Relaxed structures: Im-3m Li(110) on Pm-3n Mo3Si(110)

12 cells of Li(110) on 3 of Mo3Si(110), with [1-1-2] along [1-11]; the film is strained by −0.6% and −0.6% in the plane and +0.3% along its normal. The learned potential PET-MAD placed the film on the substrate, for up to three pairs of terminations. DFT then relaxed up to 6 Å on each side of the interface, with the rest of the substrate held and the rest of the film rigid, and the same atoms of each slab alone.

The interface (Li60Mo72Si24), relaxed in r2SCAN+rVV10:
156
Lattice="4.8845 6.9077 0 -9.7689 6.9077 0 0 0 38.4" pbc="T T F"
Si -2.437 3.529 7.426
Si 2.447 3.529 7.426
Si -4.877 6.836 7.422
Si 0.007 6.836 7.422
Si -2.437 10.437 7.426
Si -4.877 13.744 7.422
Mo -4.88 4.215 8.003
Mo 0.005 4.215 8.003
Mo -7.321 6.153 8.008
Mo -2.437 6.153 8.008
Mo 2.447 6.153 8.008
Mo -4.88 11.122 8.003
Mo -1.219 1.728 8.949
Mo 1.224 1.73 8.95
Mo -6.103 8.636 8.949
Mo -3.661 8.638 8.95
Mo -1.219 8.636 8.949
Mo 1.224 8.638 8.95
Mo -2.44 4.405 9.803
Mo 2.444 4.405 9.803
Mo -4.883 5.958 9.798
Mo 0.002 5.958 9.798
Mo -2.44 11.312 9.803
Mo -4.883 12.866 9.798
Si 0.002 3.447 10.628
Si -7.324 6.918 10.628
Si -2.439 6.918 10.628
Si 2.445 6.918 10.628
Si -4.882 10.354 10.628
Si 0.002 10.354 10.628
Mo 0.001 0.866 11.489
Mo -2.44 2.589 11.49
Mo -4.883 7.774 11.489
Mo 0.001 7.774 11.489
Mo -7.325 9.496 11.49
Mo -2.44 9.496 11.49
Mo -6.106 5.181 12.358
Mo -3.663 5.181 12.358
Mo -1.221 5.181 12.358
Mo 1.221 5.181 12.358
Mo 3.663 5.181 12.358
Mo -3.663 12.088 12.358
Mo 0 2.59 13.222
Mo -7.327 7.771 13.222
Mo -2.442 7.771 13.222
Mo 2.442 7.771 13.222
Mo -4.884 9.498 13.222
Mo 0 9.498 13.222
Si 0 0 14.085
Si -2.442 3.454 14.085
Si 2.442 3.454 14.085
Si -4.884 6.908 14.085
Si 0 6.908 14.085
Si -2.442 10.361 14.085
Mo -4.888 4.339 14.938
Mo -0.002 4.34 14.937
Mo -7.327 6.023 14.939
Mo -2.442 6.022 14.936
Mo 2.443 6.023 14.939
Mo -4.887 11.247 14.939
Mo -1.221 1.726 15.806
Mo 1.22 1.726 15.808
Mo -6.107 8.635 15.807
Mo -3.665 8.637 15.808
Mo -1.223 8.636 15.806
Mo 1.22 8.634 15.807
Mo -2.438 4.28 16.662
Mo 2.445 4.281 16.667
Mo -4.891 6.081 16.666
Mo -0.005 6.083 16.664
Mo -2.44 11.187 16.668
Mo -4.89 12.99 16.668
Si 0.003 3.451 17.478
Si -7.332 6.91 17.485
Si -2.448 6.914 17.474
Si 2.437 6.912 17.483
Si -4.885 10.361 17.483
Si 0.001 10.354 17.481
Mo -0.002 0.91 18.49
Mo -2.437 2.535 18.476
Mo -4.889 7.824 18.481
Mo -0.011 7.824 18.487
Mo -7.33 9.448 18.487
Mo -2.445 9.456 18.494
Mo -6.106 5.182 19.121
Mo -3.663 5.173 19.119
Mo -1.224 5.183 19.109
Mo 1.216 5.189 19.126
Mo 3.66 5.181 19.125
Mo -3.666 12.089 19.127
Mo 0.01 2.752 20.001
Mo -7.306 7.612 20.014
Mo -2.464 7.605 19.996
Mo 2.434 7.615 20.009
Mo -4.905 9.662 20.007
Mo 0.003 9.659 20.011
Li -2.413 3.246 21.18
Li -4.874 7.104 21.228
Li 0.009 0.295 21.291
Li -0.062 7.208 21.275
Li -2.467 10.024 21.342
Li -7.347 10.119 21.268
Li -4.793 4.604 21.823
Li -0.008 4.688 21.767
Li -7.261 5.612 21.77
Li -2.433 5.691 21.769
Li 2.365 5.768 21.844
Li -4.945 11.629 21.804
Li 1.611 8.481 23.092
Li -4.74 9.085 23.145
Li -7.621 7.931 23.299
Li -0.262 2.604 23.42
Li -2.296 7.638 23.524
Li -0.813 9.96 23.799
Li 2.77 3.948 24.014
Li -5.223 6.185 24.04
Li 3.879 6.716 23.988
Li -2.681 4.396 24.08
Li 0.314 5.956 24.09
Li -3.436 11.669 24.121
Li -1.94 2.15 26.284
Li 1.316 3.301 26.284
Li -4.382 3.877 26.284
Li -1.126 5.028 26.284
Li -6.825 5.604 26.284
Li 2.13 6.18 26.284
Li -3.568 6.755 26.284
Li -9.267 7.331 26.284
Li -0.312 7.906 26.284
Li -6.011 8.482 26.284
Li -2.754 9.633 26.284
Li -5.196 11.36 26.284
Li -0.307 2.717 28.706
Li -2.749 4.444 28.706
Li 0.507 5.595 28.706
Li -5.192 6.17 28.706
Li 3.763 6.746 28.706
Li -1.935 7.322 28.706
Li -7.634 7.897 28.706
Li 1.321 8.473 28.706
Li -4.378 9.049 28.706
Li -1.121 10.2 28.706
Li -6.82 10.775 28.706
Li -3.563 11.927 28.706
Li -1.939 2.15 31.072
Li 1.317 3.301 31.072
Li -4.381 3.877 31.072
Li -1.125 5.029 31.072
Li -6.823 5.604 31.072
Li 2.131 6.18 31.072
Li -3.567 6.755 31.072
Li -9.265 7.331 31.072
Li -0.311 7.907 31.072
Li -6.009 8.482 31.072
Li -2.753 9.634 31.072
Li -5.195 11.361 31.072

The strained slab of Im-3m Li(110) alone (Li60), relaxed in r2SCAN+rVV10:
60
Lattice="4.8845 6.9077 0 -9.7689 6.9077 0 0 0 23.04" pbc="T T F"
Li -1.957 2.151 6.735
Li 1.3 3.303 6.735
Li -4.399 3.878 6.735
Li -1.143 5.029 6.735
Li -6.841 5.605 6.735
Li 2.114 6.181 6.735
Li -3.585 6.756 6.735
Li -9.283 7.332 6.735
Li -0.329 7.908 6.735
Li -6.027 8.483 6.735
Li -2.771 9.635 6.735
Li -5.213 11.361 6.735
Li -0.326 2.72 9.1
Li -2.768 4.447 9.1
Li 0.488 5.598 9.1
Li -5.21 6.174 9.1
Li 3.744 6.75 9.1
Li -1.954 7.325 9.1
Li -7.653 7.901 9.1
Li 1.302 8.477 9.1
Li -4.396 9.052 9.1
Li -1.14 10.204 9.1
Li -6.838 10.779 9.1
Li -3.582 11.931 9.1
Li -1.957 2.15 11.517
Li 1.299 3.301 11.517
Li -4.399 3.877 11.517
Li -1.143 5.028 11.517
Li -6.842 5.604 11.517
Li 2.113 6.179 11.517
Li -3.585 6.755 11.517
Li -9.284 7.33 11.517
Li -0.329 7.906 11.517
Li -6.028 8.482 11.517
Li -2.771 9.633 11.517
Li -5.214 11.36 11.517
Li -0.324 2.716 13.938
Li -2.767 4.443 13.938
Li 0.49 5.594 13.938
Li -5.209 6.17 13.938
Li 3.746 6.746 13.938
Li -1.953 7.321 13.938
Li -7.651 7.897 13.938
Li 1.304 8.472 13.938
Li -4.395 9.048 13.938
Li -1.139 10.199 13.938
Li -6.837 10.775 13.938
Li -3.581 11.926 13.938
Li -1.956 2.15 16.305
Li 1.3 3.301 16.305
Li -4.398 3.877 16.305
Li -1.142 5.028 16.305
Li -6.84 5.604 16.305
Li 2.114 6.179 16.305
Li -3.584 6.755 16.305
Li -9.283 7.331 16.305
Li -0.328 7.906 16.305
Li -6.026 8.482 16.305
Li -2.77 9.633 16.305
Li -5.212 11.36 16.305

The interface (Li60Mo72Si24), relaxed in r2SCAN+rVV10:
156
Lattice="4.8845 6.9077 0 -9.7689 6.9077 0 0 0 38.4" pbc="T T F"
Si -4.877 6.823 7.104
Si 0.007 6.823 7.104
Si -4.877 13.731 7.104
Mo -7.321 6.243 7.803
Mo -2.437 6.243 7.803
Mo 2.447 6.243 7.803
Mo -4.878 4.251 7.865
Mo 0.006 4.251 7.865
Mo -4.878 11.159 7.865
Mo -1.197 1.677 8.732
Mo -8.566 8.586 8.735
Mo -6.082 8.585 8.732
Mo -3.682 8.586 8.735
Mo -1.197 8.585 8.732
Mo 1.203 8.586 8.735
Mo -2.442 4.346 9.374
Mo 2.442 4.346 9.374
Mo -2.442 11.253 9.374
Mo -4.885 5.957 9.528
Mo 0 5.957 9.528
Mo -4.885 12.865 9.528
Si 0 3.431 10.374
Si -7.326 6.879 10.383
Si -2.441 6.879 10.383
Si 2.443 6.879 10.383
Si -4.884 10.339 10.374
Si 0 10.339 10.374
Mo 0 0.858 11.236
Mo -2.442 2.606 11.196
Mo -4.884 7.766 11.236
Mo 0 7.766 11.236
Mo -7.326 9.514 11.196
Mo -2.442 9.514 11.196
Mo -6.111 5.164 12.082
Mo -3.661 5.163 12.081
Mo -1.227 5.164 12.082
Mo 1.223 5.163 12.081
Mo -6.111 12.072 12.082
Mo -3.661 12.07 12.081
Mo 0 2.59 12.936
Mo -7.327 7.771 12.936
Mo -2.442 7.771 12.936
Mo 2.442 7.771 12.936
Mo -4.884 9.498 12.936
Mo 0 9.498 12.936
Si 0 0 13.8
Si -2.442 3.454 13.8
Si 2.442 3.454 13.8
Si -4.884 6.908 13.8
Si 0 6.908 13.8
Si -2.442 10.361 13.8
Mo -4.884 4.317 14.663
Mo 0 4.317 14.663
Mo -7.327 6.044 14.663
Mo -2.442 6.044 14.663
Mo 2.442 6.044 14.663
Mo -4.884 11.225 14.663
Mo -1.21 1.717 15.519
Mo 1.215 1.721 15.524
Mo -6.1 8.629 15.52
Mo -3.671 8.631 15.52
Mo -1.213 8.625 15.517
Mo 1.22 8.622 15.519
Mo -2.434 4.306 16.359
Mo 2.445 4.304 16.371
Mo -4.888 6.05 16.367
Mo 0.001 6.062 16.399
Mo -2.443 11.211 16.361
Mo -4.89 12.955 16.387
Si 0.002 3.439 17.242
Si -7.333 6.901 17.211
Si -2.434 6.903 17.203
Si 2.439 6.882 17.22
Si -4.885 10.337 17.245
Si 0.002 10.318 17.219
Mo -2.439 2.502 18.065
Mo -7.332 9.419 18.094
Mo -2.434 9.415 18.083
Mo -0.007 0.879 18.208
Mo -4.888 7.779 18.187
Mo 0.007 7.809 18.24
Mo -6.117 5.157 18.844
Mo -3.647 5.165 18.821
Mo -1.226 5.176 18.885
Mo 1.232 5.159 18.902
Mo -6.115 12.054 18.899
Mo -3.654 12.076 18.883
Mo -7.323 7.672 19.737
Mo -2.449 7.672 19.707
Mo 2.45 7.689 19.712
Mo -0.026 2.705 19.811
Mo -4.853 9.563 19.803
Mo 0.011 9.77 19.819
Si -2.448 3.393 20.457
Si -7.31 10.243 20.528
Si -2.441 10.305 20.497
Li -4.877 6.784 20.839
Li 0.004 0.017 20.928
Li -0.036 7.168 21.146
Li -7.169 5.648 21.713
Li -2.793 5.582 21.699
Li 2.36 5.631 21.715
Li -0.273 4.475 21.762
Li -4.818 11.281 21.792
Li -6.02 8.617 22.237
Li -3.116 8.671 22.24
Li -1.832 1.816 22.268
Li 1.152 2.001 22.304
Li -0.543 9.909 22.694
Li -2.522 3.983 24.234
Li -5.059 5.639 24.165
Li 4.04 6.354 24.176
Li -1.723 6.945 24.191
Li 1.324 7.852 24.272
Li -6.683 10.387 24.314
Li -3.225 11.034 24.289
Li 0.649 5.048 24.384
Li -7.578 7.178 24.363
Li -0.205 2.292 24.621
Li -4.418 8.331 24.586
Li -1.809 1.566 26.759
Li 1.447 2.718 26.759
Li -4.251 3.293 26.759
Li -0.995 4.444 26.759
Li -6.694 5.02 26.759
Li 2.261 5.596 26.759
Li -3.437 6.171 26.759
Li -9.136 6.747 26.759
Li -0.181 7.323 26.759
Li -5.88 7.898 26.759
Li -2.623 9.05 26.759
Li -5.065 10.777 26.759
Li -0.176 2.133 29.18
Li -2.619 3.86 29.18
Li 0.638 5.011 29.18
Li -5.061 5.587 29.18
Li 3.894 6.162 29.18
Li -1.804 6.738 29.18
Li -7.503 7.314 29.18
Li 1.452 7.889 29.18
Li -4.247 8.465 29.18
Li -0.99 9.616 29.18
Li -6.689 10.192 29.18
Li -3.433 11.343 29.18
Li -1.808 1.567 31.547
Li 1.448 2.718 31.547
Li -4.25 3.293 31.547
Li -0.994 4.445 31.547
Li -6.692 5.02 31.547
Li 2.262 5.596 31.547
Li -3.436 6.172 31.547
Li -9.135 6.747 31.547
Li -0.18 7.323 31.547
Li -5.878 7.899 31.547
Li -2.622 9.05 31.547
Li -5.064 10.777 31.547

The interface (Li60Mo72Si24), relaxed in r2SCAN+rVV10:
156
Lattice="4.8845 6.9077 0 -9.7689 6.9077 0 0 0 38.4" pbc="T T F"
Mo -4.852 4.108 7.301
Mo 0.033 4.108 7.301
Mo -7.301 6.247 7.304
Mo -2.416 6.247 7.304
Mo 2.468 6.247 7.304
Mo -4.852 11.016 7.301
Mo -1.222 1.735 8.162
Mo -8.551 8.627 8.161
Mo -6.106 8.642 8.162
Mo -3.667 8.627 8.161
Mo -1.222 8.642 8.162
Mo 1.218 8.627 8.161
Mo -2.442 4.37 8.751
Mo 2.443 4.37 8.751
Mo -4.885 5.992 8.75
Mo -0.001 5.991 8.75
Mo -2.442 11.278 8.751
Mo -4.885 12.899 8.75
Si -4.882 3.455 9.771
Si 0.002 3.455 9.771
Si -7.325 6.909 9.77
Si -2.441 6.909 9.77
Si 2.444 6.909 9.77
Si -4.882 10.362 9.771
Mo 0 0.836 10.579
Mo -2.441 2.617 10.579
Mo -4.884 7.744 10.579
Mo 0 7.744 10.579
Mo -7.325 9.525 10.579
Mo -2.441 9.525 10.579
Mo -6.107 5.18 11.427
Mo -3.665 5.179 11.426
Mo -1.222 5.18 11.427
Mo 1.22 5.179 11.426
Mo 3.662 5.18 11.427
Mo -3.665 12.087 11.426
Mo 0 2.59 12.293
Mo -7.327 7.771 12.293
Mo -2.442 7.771 12.293
Mo 2.442 7.771 12.293
Mo -4.884 9.498 12.293
Mo 0 9.498 12.293
Si 0 0 13.157
Si -2.442 3.454 13.157
Si 2.442 3.454 13.157
Si -4.884 6.908 13.157
Si 0 6.908 13.157
Si -2.442 10.361 13.157
Mo -4.884 4.317 14.02
Mo 0 4.317 14.02
Mo -7.327 6.044 14.02
Mo -2.442 6.044 14.02
Mo 2.442 6.044 14.02
Mo -4.884 11.225 14.02
Mo -1.221 1.727 14.868
Mo 1.221 1.726 14.869
Mo -6.106 8.634 14.86
Mo -3.663 8.635 14.87
Mo -1.222 8.635 14.868
Mo 1.221 8.635 14.879
Mo -2.445 4.308 15.728
Mo 2.442 4.321 15.718
Mo -4.884 6.041 15.719
Mo 0.002 6.054 15.728
Mo -2.438 11.216 15.726
Mo -4.889 12.961 15.725
Si -0.008 3.448 16.605
Si -7.33 6.899 16.595
Si -2.435 6.915 16.605
Si 2.439 6.923 16.614
Si 0.003 10.348 16.615
Si -4.881 10.37 16.595
Mo -4.884 7.826 17.416
Mo -7.328 9.443 17.415
Mo -0.002 0.915 17.468
Mo -2.44 2.528 17.472
Mo -0.002 7.835 17.472
Mo -2.44 9.447 17.47
Mo -6.11 5.165 18.276
Mo -3.668 5.176 18.271
Mo -1.222 5.181 18.274
Mo 1.225 5.187 18.27
Mo 3.667 5.196 18.274
Mo -3.664 12.088 18.279
Mo -7.305 7.729 19.13
Mo -4.907 9.54 19.13
Mo 0.032 2.656 19.186
Mo -2.475 7.705 19.186
Mo 2.444 7.713 19.24
Mo 0 9.558 19.241
Si -4.909 6.946 19.843
Si -7.303 10.325 19.841
Si 0.037 0.067 19.941
Si -2.39 3.414 19.88
Si -0.051 6.948 19.88
Si -2.48 10.292 19.944
Li -5.126 4.666 21.045
Li 2.68 5.697 21.04
Li -7.416 5.873 21.023
Li -4.803 11.393 21.026
Li 0.032 4.556 21.135
Li -2.477 5.807 21.136
Li -1.073 1.665 21.665
Li -4.212 8.52 21.666
Li -1.356 8.69 21.663
Li -7.976 8.759 21.672
Li -3.429 2.956 22.038
Li 0.999 7.418 22.031
Li -2.474 11.001 23.538
Li -4.817 13.15 23.542
Li 1.65 4.886 23.875
Li -4.054 5.43 23.892
Li -0.864 6.565 23.95
Li -6.459 7.104 23.852
Li -5.705 10.139 23.874
Li -1.538 3.75 23.957
Li 2.523 7.757 24.231
Li -3.191 8.214 24.242
Li -0.051 9.469 24.239
Li 0.792 2.102 24.252
Li -0.791 1.407 26.418
Li -3.233 3.134 26.418
Li 0.023 4.285 26.418
Li -5.675 4.861 26.418
Li 3.279 5.436 26.418
Li -2.419 6.012 26.418
Li -8.118 6.587 26.418
Li 0.837 7.163 26.418
Li -4.861 7.739 26.418
Li -1.605 8.89 26.418
Li -7.304 9.466 26.418
Li -4.047 10.617 26.418
Li 0.842 1.973 28.84
Li -1.6 3.7 28.84
Li 1.656 4.851 28.84
Li -4.043 5.427 28.84
Li -0.786 6.578 28.84
Li -6.485 7.154 28.84
Li 2.47 7.729 28.84
Li -3.228 8.305 28.84
Li 0.028 9.456 28.84
Li -5.671 10.032 28.84
Li -2.414 11.183 28.84
Li -4.857 12.91 28.84
Li -0.79 1.407 31.206
Li -3.232 3.134 31.206
Li 0.024 4.285 31.206
Li -5.674 4.861 31.206
Li 3.281 5.436 31.206
Li -2.418 6.012 31.206
Li -8.117 6.588 31.206
Li 0.838 7.163 31.206
Li -4.86 7.739 31.206
Li -1.604 8.89 31.206
Li -7.302 9.466 31.206
Li -4.046 10.617 31.206
